Relaxed structures from a DFT study of the reaction O-H* + O-WCl4* → (O)2WCl3* + HCl (later ligand exchange; following O-H* + WCl5 → O-WCl4* + HCl; the grafted W is bonded to one O and one OH of the surface) on amorphous SiO2 with 4.1 OH per nm²

They can include metastable forms and reference structures, such as a clean host or a free molecule. Learned potentials proposed many of the starting structures, and made any amorphous part.

A slab (Cl4H11O60Si29W, net moment 1 μB), relaxed in r2SCAN+rVV10 with the first 34 atoms held:
105
Lattice="12.0481 0 0 -0.1842 12.0409 0 0 0 25" pbc="T T F"
H 6.495 8.504 6
H 1.397 2.37 6.221
H 5.891 4.253 6.189
H 11.44 11.547 6.236
O 0.269 11.591 6.618
O 0.771 2.226 6.933
O 8.161 3.645 7.092
H 10.633 4.226 7.212
Si 6.606 3.958 7.436
Si 6.571 8.685 7.449
Si 0.771 0.764 7.654
O 7.192 10.182 7.744
H 2.94 4.14 7.884
Si 9.444 3.98 8.027
O 5.941 2.668 8.148
O 7.549 7.546 8.092
O 5.076 8.57 8.086
O 2.237 0.405 8.21
O 6.488 5.182 8.481
O 9.145 0.083 8.704
O 11.695 0.874 8.784
O 9.067 5.368 8.81
O 3.884 10.753 8.875
O 9.703 2.679 8.951
Si 7.654 6.183 8.968
Si 7.948 10.878 9.001
Si 3.326 0.06 9.347
Si 10.2 1.178 9.301
Si 4.285 9.267 9.312
O 8.806 9.659 9.647
O 2.968 8.441 9.835
O 6.863 11.426 10.101
O 5.329 9.28 10.562
O 2.308 11.819 10.685
Si 3.012 4.294 9.33
O 3.016 5.891 9.452
O 4.473 1.163 9.66
Si 5.363 2.516 9.668
O 4.382 3.747 9.988
O 1.805 3.592 10.157
O 7.31 6.421 10.531
Si 2.855 7.017 10.566
O 6.527 2.629 10.809
O 10.332 1.083 10.903
Si 9.201 9.474 11.215
O 1.411 6.786 11.267
O 11.726 3.255 11.543
O 10.686 9.988 11.509
O 4.139 7.025 11.571
Si 1.294 3.304 11.671
O 8.993 7.96 11.712
Si 7.101 11.483 11.705
O 9.043 3.173 11.778
Si 10.451 2.347 11.921
Si 4.955 8.402 11.911
Si 7.605 2.442 12.007
Si 7.645 7.089 11.955
Si 2.01 0.277 12.144
O 7.93 0.863 12.067
O 8.187 10.368 12.102
O 1.951 1.911 12.217
O 0.333 11.779 12.369
O 6.403 8.001 12.493
O 1.673 4.572 12.641
Si 1.166 6.122 12.73
O 5.859 11.284 12.721
O 3.956 9.248 12.85
Si 11.426 10.574 12.822
O 7.926 6.036 13.147
O 11.685 6.174 13.288
O 2.761 11.611 13.27
O 10.714 1.817 13.412
O 0.222 9.314 13.38
O 7.136 2.788 13.526
O 1.946 7.165 13.714
O 10.37 11.229 13.885
Si 3.359 10.265 13.963
Si 1.164 8.444 14.379
Si 5.946 11.253 14.371
Si 10.323 0.692 14.506
H 8.025 10.42 14.549
Si 8.238 6.449 14.693
O 9.694 7.17 14.719
O 8.761 0.981 14.842
Si 7.385 1.83 14.827
Si 11.197 6.596 14.794
O 6.222 0.726 14.904
O 2.28 9.482 14.892
O 7.132 10.259 14.877
O 4.569 10.664 14.939
H 7.049 8.297 15.224
O 7.118 7.343 15.386
O 0.133 7.734 15.424
O 8.422 5.029 15.545
H 9.38 4.802 15.612
O 11.174 5.209 15.649
O 11.23 0.781 15.826
O 7.28 2.739 16.162
H 10.979 1.44 16.487
H 11.325 5.165 16.599
Cl 5.501 5.006 16.926
W 7.549 4.084 17.398
Cl 9.775 3.17 17.672
Cl 8.334 6.004 18.356
Cl 6.813 3.079 19.267

A slab (Cl4H11O60Si29W, net moment 1 μB), relaxed in r2SCAN+rVV10 with the first 34 atoms held:
105
Lattice="12.0481 0 0 -0.1842 12.0409 0 0 0 25" pbc="T T F"
H 6.495 8.504 6
H 1.397 2.37 6.221
H 5.891 4.253 6.189
H 11.44 11.547 6.236
O 0.269 11.591 6.618
O 0.771 2.226 6.933
O 8.161 3.645 7.092
H 10.633 4.226 7.212
Si 6.606 3.958 7.436
Si 6.571 8.685 7.449
Si 0.771 0.764 7.654
O 7.192 10.182 7.744
H 2.94 4.14 7.884
Si 9.444 3.98 8.027
O 5.941 2.668 8.148
O 7.549 7.546 8.092
O 5.076 8.57 8.086
O 2.237 0.405 8.21
O 6.488 5.182 8.481
O 9.145 0.083 8.704
O 11.695 0.874 8.784
O 9.067 5.368 8.81
O 3.884 10.753 8.875
O 9.703 2.679 8.951
Si 7.654 6.183 8.968
Si 7.948 10.878 9.001
Si 3.326 0.06 9.347
Si 10.2 1.178 9.301
Si 4.285 9.267 9.312
O 8.806 9.659 9.647
O 2.968 8.441 9.835
O 6.863 11.426 10.101
O 5.329 9.28 10.562
O 2.308 11.819 10.685
Si 3 4.29 9.331
O 2.992 5.886 9.455
O 4.477 1.164 9.664
Si 5.361 2.522 9.674
O 4.379 3.752 9.986
O 1.8 3.57 10.153
O 7.317 6.44 10.526
Si 2.847 7.016 10.57
O 10.303 1.069 10.905
O 6.506 2.645 10.852
Si 9.224 9.488 11.206
O 1.41 6.789 11.28
O 10.716 9.995 11.466
O 11.73 3.215 11.559
O 4.149 7.012 11.554
Si 1.3 3.29 11.675
O 9.009 7.981 11.717
Si 7.095 11.462 11.705
O 9.037 3.158 11.786
Si 10.445 2.323 11.932
Si 7.656 7.116 11.942
Si 4.951 8.395 11.906
Si 7.601 2.44 12.035
O 7.866 0.857 12.117
O 8.224 10.393 12.096
Si 2.021 0.272 12.15
O 1.974 1.905 12.225
O 0.337 11.791 12.369
O 6.407 8.01 12.486
O 1.677 4.563 12.628
Si 1.155 6.109 12.74
O 5.852 11.198 12.703
O 3.93 9.22 12.839
Si 11.459 10.55 12.791
O 7.959 6.051 13.112
O 11.678 6.159 13.297
O 0.267 9.293 13.314
O 2.765 11.592 13.273
O 10.671 1.779 13.422
O 7.225 2.788 13.611
O 1.946 7.135 13.731
O 10.39 11.169 13.865
Si 3.336 10.228 13.963
Si 5.936 11.179 14.35
Si 1.141 8.415 14.372
Si 10.35 0.62 14.503
H 7.64 4.268 14.646
H 8.037 10.43 14.583
Si 8.191 6.39 14.694
O 6.216 0.667 14.844
O 8.781 0.855 14.875
Si 7.419 1.715 14.862
Si 11.258 6.45 14.871
O 9.702 6.875 14.93
O 2.255 9.46 14.893
O 7.142 10.219 14.875
O 4.564 10.604 14.932
H 7.132 8.346 15.212
O 7.961 4.878 15.341
O 7.121 7.382 15.33
O 0.078 7.746 15.39
O 11.621 5.136 15.702
O 11.296 0.698 15.793
O 7.288 2.587 16.221
H 11.041 4.687 16.337
H 11.119 1.4 16.432
Cl 5.481 4.776 17.255
Cl 9.919 3.185 17.414
W 7.628 3.992 17.384
Cl 8.469 6.002 18.027
Cl 7.278 3.048 19.389

A slab (Cl4H11O60Si29W, net moment 1 μB), relaxed in r2SCAN+rVV10 with the first 34 atoms held:
105
Lattice="12.0481 0 0 -0.1842 12.0409 0 0 0 25" pbc="T T F"
H 6.495 8.504 6
H 1.397 2.37 6.221
H 5.891 4.253 6.189
H 11.44 11.547 6.236
O 0.269 11.59 6.618
O 0.771 2.226 6.933
O 8.161 3.645 7.092
H 10.634 4.226 7.212
Si 6.606 3.958 7.436
Si 6.571 8.685 7.449
Si 0.771 0.764 7.654
O 7.192 10.182 7.744
H 2.94 4.14 7.884
Si 9.444 3.98 8.027
O 5.941 2.668 8.148
O 7.549 7.546 8.092
O 5.076 8.57 8.086
O 2.237 0.405 8.21
O 6.488 5.182 8.481
O 9.145 0.083 8.704
O 11.695 0.874 8.784
O 9.067 5.368 8.81
O 3.884 10.753 8.875
O 9.703 2.679 8.951
Si 7.654 6.183 8.968
Si 7.948 10.878 9
Si 3.326 0.06 9.346
Si 10.2 1.178 9.301
Si 4.285 9.267 9.312
O 8.806 9.659 9.647
O 2.968 8.441 9.835
O 6.863 11.426 10.101
O 5.329 9.28 10.562
O 2.308 11.819 10.685
Si 3 4.291 9.331
O 2.991 5.887 9.455
O 4.477 1.164 9.664
Si 5.361 2.522 9.675
O 4.378 3.752 9.986
O 1.8 3.57 10.152
O 7.319 6.44 10.526
Si 2.847 7.017 10.571
O 10.304 1.07 10.905
O 6.507 2.646 10.851
Si 9.225 9.489 11.206
O 1.409 6.789 11.282
O 10.717 9.996 11.463
O 11.731 3.216 11.561
O 4.149 7.012 11.554
Si 1.3 3.29 11.675
O 9.01 7.982 11.719
Si 7.095 11.462 11.705
O 9.037 3.157 11.787
Si 10.446 2.323 11.933
Si 7.657 7.116 11.943
Si 4.951 8.394 11.906
Si 7.601 2.44 12.034
Si 2.022 0.273 12.15
O 7.866 0.857 12.117
O 8.225 10.394 12.096
O 1.976 1.906 12.225
O 0.337 11.793 12.368
O 6.407 8.01 12.486
O 1.679 4.563 12.628
Si 1.156 6.109 12.742
O 5.852 11.197 12.702
O 3.929 9.221 12.838
Si 11.46 10.552 12.789
O 7.961 6.053 13.113
O 11.68 6.154 13.304
O 0.271 9.295 13.309
O 2.766 11.593 13.272
O 10.673 1.779 13.423
O 7.223 2.787 13.61
O 1.946 7.137 13.733
O 10.39 11.168 13.863
Si 3.337 10.229 13.962
Si 5.937 11.178 14.349
Si 1.141 8.418 14.37
Si 10.35 0.619 14.503
H 7.619 4.272 14.649
H 8.039 10.432 14.582
Si 8.191 6.389 14.696
O 6.216 0.666 14.843
O 8.781 0.855 14.874
Si 7.419 1.715 14.861
Si 11.264 6.449 14.879
O 9.705 6.859 14.938
O 2.255 9.463 14.893
O 7.144 10.219 14.873
O 4.565 10.602 14.932
H 7.139 8.353 15.207
O 7.945 4.881 15.343
O 7.128 7.39 15.33
O 0.076 7.754 15.388
O 11.644 5.151 15.727
O 11.295 0.693 15.794
O 7.284 2.587 16.219
H 11.049 4.674 16.327
H 11.116 1.392 16.435
Cl 5.477 4.766 17.272
Cl 9.92 3.187 17.392
W 7.625 3.989 17.385
Cl 8.466 5.996 18.033
Cl 7.291 3.032 19.387

A slab (Cl3H10O60Si29W, net moment 1 μB), relaxed in r2SCAN+rVV10 with the first 34 atoms held:
103
Lattice="12.0481 0 0 -0.1842 12.0409 0 0 0 25" pbc="T T F"
H 6.495 8.504 6
H 1.397 2.37 6.221
H 5.891 4.253 6.189
H 11.44 11.547 6.236
O 0.269 11.59 6.618
O 0.771 2.226 6.933
O 8.161 3.645 7.092
H 10.634 4.226 7.212
Si 6.606 3.958 7.436
Si 6.571 8.685 7.449
Si 0.771 0.764 7.654
O 7.192 10.182 7.744
H 2.94 4.14 7.884
Si 9.444 3.98 8.027
O 5.941 2.668 8.148
O 7.549 7.546 8.092
O 5.076 8.57 8.086
O 2.237 0.405 8.21
O 6.488 5.182 8.481
O 9.145 0.083 8.704
O 11.695 0.874 8.784
O 9.067 5.368 8.81
O 3.884 10.753 8.875
O 9.703 2.679 8.951
Si 7.654 6.183 8.968
Si 7.948 10.878 9
Si 3.326 0.06 9.346
Si 10.2 1.178 9.301
Si 4.285 9.267 9.312
O 8.806 9.659 9.647
O 2.968 8.441 9.835
O 6.863 11.426 10.101
O 5.329 9.28 10.562
O 2.308 11.819 10.685
Si 3.01 4.294 9.332
O 2.993 5.889 9.47
O 4.472 1.166 9.661
Si 5.366 2.518 9.673
O 4.386 3.753 9.985
O 1.808 3.579 10.155
O 7.32 6.421 10.534
Si 2.842 7.022 10.581
O 6.521 2.626 10.829
O 10.341 1.089 10.902
Si 9.211 9.478 11.209
O 1.406 6.792 11.302
O 10.703 9.986 11.478
O 11.733 3.264 11.553
O 4.136 7.028 11.575
Si 1.302 3.305 11.673
O 9.007 7.966 11.711
Si 7.111 11.484 11.704
O 9.044 3.178 11.77
Si 10.453 2.355 11.915
Si 4.956 8.403 11.91
Si 7.613 2.437 12.021
Si 7.655 7.1 11.951
Si 2.017 0.28 12.145
O 7.949 0.86 12.06
O 8.198 10.369 12.098
O 1.957 1.912 12.222
O 0.34 11.782 12.371
O 6.408 8.006 12.484
O 1.699 4.567 12.641
O 5.87 11.293 12.723
Si 1.178 6.111 12.767
Si 11.445 10.557 12.795
O 3.963 9.253 12.851
O 7.947 6.072 13.162
O 0.254 9.302 13.337
O 2.774 11.62 13.269
O 10.708 1.811 13.403
O 11.713 6.118 13.372
O 7.18 2.766 13.553
O 1.961 7.16 13.742
O 10.366 11.191 13.85
Si 3.368 10.272 13.962
Si 1.17 8.451 14.378
Si 5.959 11.262 14.372
Si 10.347 0.655 14.471
H 8.045 10.455 14.553
Si 8.225 6.522 14.7
O 9.721 7.11 14.811
O 6.253 0.721 14.926
O 8.8 0.936 14.864
Si 7.429 1.819 14.873
Si 11.237 6.557 14.882
O 2.283 9.497 14.889
O 7.152 10.267 14.869
O 4.582 10.667 14.937
H 7.097 8.441 15.186
O 7.132 7.482 15.349
O 0.128 7.785 15.427
O 8.159 5.12 15.566
O 11.339 0.7 15.739
O 11.363 5.245 15.82
O 7.346 2.737 16.186
H 11.31 1.471 16.311
H 11.158 5.369 16.756
W 8.156 4.205 17.125
Cl 9.836 2.848 17.816
Cl 9.204 6 18.216
Cl 6.416 4.306 18.52

A slab (Cl3H10O60Si29W, net moment 1 μB), relaxed in r2SCAN+rVV10 with the first 34 atoms held:
103
Lattice="12.0481 0 0 -0.1842 12.0409 0 0 0 25" pbc="T T F"
H 6.495 8.504 6
H 1.397 2.37 6.221
H 5.891 4.253 6.189
H 11.44 11.547 6.236
O 0.269 11.59 6.618
O 0.771 2.226 6.933
O 8.161 3.645 7.092
H 10.634 4.226 7.212
Si 6.606 3.958 7.436
Si 6.571 8.685 7.449
Si 0.771 0.764 7.654
O 7.192 10.182 7.744
H 2.94 4.14 7.884
Si 9.444 3.98 8.027
O 5.941 2.668 8.148
O 7.549 7.546 8.092
O 5.076 8.57 8.086
O 2.237 0.405 8.21
O 6.488 5.182 8.481
O 9.145 0.083 8.704
O 11.695 0.874 8.784
O 9.067 5.368 8.81
O 3.884 10.753 8.875
O 9.703 2.679 8.951
Si 7.654 6.183 8.968
Si 7.948 10.878 9
Si 3.326 0.06 9.346
Si 10.2 1.178 9.301
Si 4.285 9.267 9.312
O 8.806 9.659 9.647
O 2.968 8.441 9.835
O 6.863 11.426 10.101
O 5.329 9.28 10.562
O 2.308 11.819 10.685
Si 3.013 4.3 9.331
O 3.022 5.896 9.465
O 4.472 1.162 9.657
Si 5.361 2.514 9.663
O 4.379 3.743 9.989
O 1.798 3.614 10.157
O 7.31 6.449 10.522
Si 2.856 7.024 10.577
O 6.541 2.621 10.781
O 10.345 1.098 10.903
Si 9.186 9.477 11.219
O 1.414 6.797 11.286
O 10.667 10.014 11.488
O 11.732 3.281 11.563
O 4.133 7.038 11.588
Si 1.302 3.326 11.676
O 8.996 7.963 11.747
Si 7.093 11.498 11.706
O 9.045 3.186 11.762
Si 10.454 2.363 11.919
Si 4.965 8.408 11.925
Si 7.609 2.446 11.987
Si 7.651 7.081 11.958
Si 2.004 0.299 12.135
O 7.952 0.869 12.06
O 8.155 10.355 12.102
O 1.968 1.934 12.208
O 0.31 11.84 12.345
O 6.402 7.956 12.524
O 1.698 4.589 12.65
O 5.843 11.33 12.711
Si 1.184 6.136 12.754
Si 11.404 10.631 12.79
O 3.981 9.267 12.868
O 7.946 5.915 13.049
O 11.71 6.148 13.341
O 0.24 9.389 13.329
O 2.746 11.628 13.258
O 10.707 1.845 13.416
O 7.096 2.826 13.474
O 1.924 7.21 13.738
O 10.313 11.267 13.829
Si 3.373 10.302 13.963
Si 1.147 8.522 14.355
H 7.965 10.334 14.361
Si 5.948 11.323 14.37
Si 10.266 0.715 14.491
Si 8.561 5.768 14.514
Si 7.335 1.925 14.831
O 9.681 6.9 14.78
O 6.185 0.805 14.882
O 8.735 1.094 14.866
O 9.233 4.287 14.893
Si 11.276 6.593 14.861
O 2.28 9.528 14.886
O 7.157 10.389 14.879
O 4.566 10.733 14.94
H 10.197 4.277 15.077
O 0.064 7.878 15.39
O 7.422 5.671 15.69
O 11.22 0.728 15.786
O 11.564 5.274 15.779
O 7.128 2.906 16.095
H 11.012 1.354 16.486
H 11.301 5.349 16.711
W 7.999 4.387 16.93
Cl 9.648 2.924 17.627
Cl 9.329 6.053 17.986
Cl 6.525 4.459 18.604

A slab (Cl3H10O60Si29W, net moment 1 μB), relaxed in r2SCAN+rVV10 with the first 34 atoms held:
103
Lattice="12.0481 0 0 -0.1842 12.0409 0 0 0 25" pbc="T T F"
H 6.495 8.504 6
H 1.397 2.37 6.221
H 5.891 4.253 6.189
H 11.44 11.547 6.236
O 0.269 11.59 6.618
O 0.771 2.226 6.933
O 8.161 3.645 7.092
H 10.634 4.226 7.212
Si 6.606 3.958 7.436
Si 6.571 8.685 7.449
Si 0.771 0.764 7.654
O 7.192 10.182 7.744
H 2.94 4.14 7.884
Si 9.444 3.98 8.027
O 5.941 2.668 8.148
O 7.549 7.546 8.092
O 5.076 8.57 8.086
O 2.237 0.405 8.21
O 6.488 5.182 8.481
O 9.145 0.083 8.704
O 11.695 0.874 8.784
O 9.067 5.368 8.81
O 3.884 10.753 8.875
O 9.703 2.679 8.951
Si 7.654 6.183 8.968
Si 7.948 10.878 9
Si 3.326 0.06 9.346
Si 10.2 1.178 9.301
Si 4.285 9.267 9.312
O 8.806 9.659 9.647
O 2.968 8.441 9.835
O 6.863 11.426 10.101
O 5.329 9.28 10.562
O 2.308 11.819 10.685
Si 3.009 4.294 9.332
O 2.993 5.89 9.47
O 4.472 1.166 9.661
Si 5.366 2.518 9.673
O 4.385 3.752 9.985
O 1.807 3.58 10.155
O 7.32 6.421 10.534
Si 2.842 7.022 10.581
O 6.52 2.628 10.83
O 10.341 1.088 10.902
Si 9.212 9.479 11.209
O 1.406 6.793 11.303
O 10.704 9.985 11.477
O 11.733 3.262 11.556
O 4.136 7.028 11.576
Si 1.302 3.304 11.674
O 9.007 7.966 11.71
Si 7.112 11.484 11.705
O 9.045 3.178 11.769
Si 10.452 2.354 11.917
Si 4.956 8.403 11.91
Si 7.613 2.438 12.02
Si 7.655 7.101 11.951
Si 2.017 0.28 12.145
O 7.948 0.861 12.058
O 8.2 10.371 12.098
O 1.958 1.912 12.222
O 0.34 11.783 12.369
O 6.408 8.007 12.484
O 1.699 4.567 12.641
O 5.871 11.294 12.726
Si 1.177 6.111 12.767
Si 11.448 10.556 12.793
O 3.962 9.253 12.851
O 7.947 6.073 13.162
O 0.26 9.302 13.332
O 2.772 11.62 13.269
O 10.705 1.809 13.405
O 11.712 6.119 13.371
O 7.183 2.767 13.554
O 1.962 7.158 13.744
O 10.373 11.189 13.853
Si 3.367 10.272 13.961
Si 1.171 8.451 14.377
Si 5.957 11.266 14.376
Si 10.345 0.651 14.472
H 8.049 10.49 14.615
Si 8.223 6.526 14.699
O 9.72 7.11 14.811
O 6.247 0.727 14.927
O 8.792 0.92 14.855
Si 7.43 1.818 14.873
Si 11.236 6.559 14.881
O 2.284 9.496 14.889
O 7.147 10.272 14.879
O 4.58 10.669 14.937
H 7.099 8.448 15.181
O 7.132 7.49 15.346
O 0.127 7.788 15.425
O 8.153 5.126 15.569
O 11.325 0.703 15.747
O 11.363 5.247 15.818
O 7.365 2.733 16.186
H 11.255 1.454 16.343
H 11.176 5.37 16.757
W 8.159 4.211 17.126
Cl 9.851 2.868 17.823
Cl 9.191 6.012 18.221
Cl 6.411 4.298 18.512

A slab (Cl3H10O60Si29W, net moment 1 μB), relaxed in r2SCAN+rVV10 with the first 34 atoms held:
103
Lattice="12.0481 0 0 -0.1842 12.0409 0 0 0 25" pbc="T T F"
H 6.495 8.504 6
H 1.397 2.37 6.221
H 5.891 4.253 6.189
H 11.44 11.547 6.236
O 0.269 11.59 6.618
O 0.771 2.226 6.933
O 8.161 3.645 7.092
H 10.634 4.226 7.212
Si 6.606 3.958 7.436
Si 6.571 8.685 7.449
Si 0.771 0.764 7.654
O 7.192 10.182 7.744
H 2.94 4.14 7.884
Si 9.444 3.98 8.027
O 5.941 2.668 8.148
O 7.549 7.546 8.092
O 5.076 8.57 8.086
O 2.237 0.405 8.21
O 6.488 5.182 8.481
O 9.145 0.083 8.704
O 11.695 0.874 8.784
O 9.067 5.368 8.81
O 3.884 10.753 8.875
O 9.703 2.679 8.951
Si 7.654 6.183 8.968
Si 7.948 10.878 9
Si 3.326 0.06 9.346
Si 10.2 1.178 9.301
Si 4.285 9.267 9.312
O 8.806 9.659 9.647
O 2.968 8.441 9.835
O 6.863 11.426 10.101
O 5.329 9.28 10.562
O 2.308 11.819 10.685
Si 3.001 4.293 9.328
O 3.001 5.89 9.44
O 4.472 1.165 9.66
Si 5.355 2.52 9.664
O 4.373 3.749 9.986
O 1.795 3.589 10.155
O 7.328 6.403 10.546
Si 2.846 7.014 10.559
O 6.519 2.641 10.807
O 10.312 1.077 10.906
Si 9.217 9.483 11.212
O 1.406 6.781 11.262
O 10.705 9.987 11.508
O 11.726 3.24 11.557
O 4.14 7.011 11.553
Si 1.295 3.303 11.674
O 8.994 7.968 11.709
Si 7.096 11.461 11.71
O 9.033 3.165 11.763
Si 10.442 2.339 11.925
Si 4.94 8.395 11.898
Si 7.593 2.452 12.002
Si 7.65 7.101 11.96
Si 2.013 0.278 12.146
O 7.86 0.865 12.122
O 8.214 10.383 12.087
O 1.961 1.912 12.218
O 0.338 11.783 12.378
O 6.385 7.988 12.488
O 1.683 4.573 12.636
Si 1.178 6.126 12.735
O 5.85 11.18 12.698
O 3.924 9.225 12.832
Si 11.425 10.578 12.833
O 7.947 6.111 13.219
O 11.712 6.177 13.317
O 2.775 11.615 13.266
O 10.673 1.81 13.418
O 0.225 9.321 13.392
O 7.146 2.846 13.529
O 1.974 7.178 13.697
Si 3.357 10.256 13.948
O 10.367 11.24 13.885
Si 5.955 11.218 14.349
Si 1.175 8.444 14.378
Si 10.283 0.681 14.512
Si 8.299 6.659 14.708
O 9.778 7.271 14.749
O 6.143 0.735 14.763
Si 7.327 1.794 14.761
Si 11.24 6.577 14.84
O 8.747 1.073 14.909
O 2.286 9.488 14.893
O 7.261 10.523 14.944
O 4.583 10.61 14.923
H 7.344 9.554 14.998
O 7.292 7.822 15.237
H 6.376 7.544 15.36
O 0.189 7.726 15.442
O 11.286 5.215 15.687
O 11.21 0.772 15.825
O 8.321 5.442 15.798
Cl 5.422 5.234 15.887
O 7.046 2.642 16.166
H 11.08 1.516 16.42
H 10.703 5.016 16.429
W 7.337 4.278 16.838
Cl 9.39 3.647 17.805
Cl 6.564 4.816 18.893
